Relaxed structures from a DFT study of the gas-phase reaction MoO2Br2 + Si(CH3)(OSiH3)3 → MoO2(CH3)Br + SiBr(OSiH3)3; second reactant: a molecular model of a methyl, surface modeled: a low-k organosilicate

They can include metastable forms and fragments. Learned potentials proposed many of the starting structures.

The reactants' complex (2 Br, 1 C, 12 H, 1 Mo, 5 O and 4 Si atoms, singlet), relaxed in ωB97X-D3(BJ):
25
pbc="F F F"
Mo 1.714 0.395 2.36
Br 1.836 2.804 2.05
Br 2.997 -1.344 1.259
O 0.152 -0.101 2.646
O 2.439 0.321 3.845
C -1.765 1.456 0.613
H -1.497 2.487 0.335
H -2.808 1.278 0.308
H -1.699 1.36 1.705
Si -0.653 0.271 -0.243
O 0.95 0.624 0.092
Si 2.03 1.142 -1.088
H 3.325 1.369 -0.419
H 2.165 0.09 -2.12
H 1.528 2.4 -1.684
O -0.751 0.46 -1.859
Si -0.889 -0.544 -3.16
H -2.296 -0.997 -3.292
H -0.493 0.23 -4.361
H 0.001 -1.72 -3.002
O -0.93 -1.283 0.091
Si -1.258 -2.414 1.241
H -2.205 -1.865 2.242
H -1.887 -3.563 0.545
H -0.006 -2.858 1.894
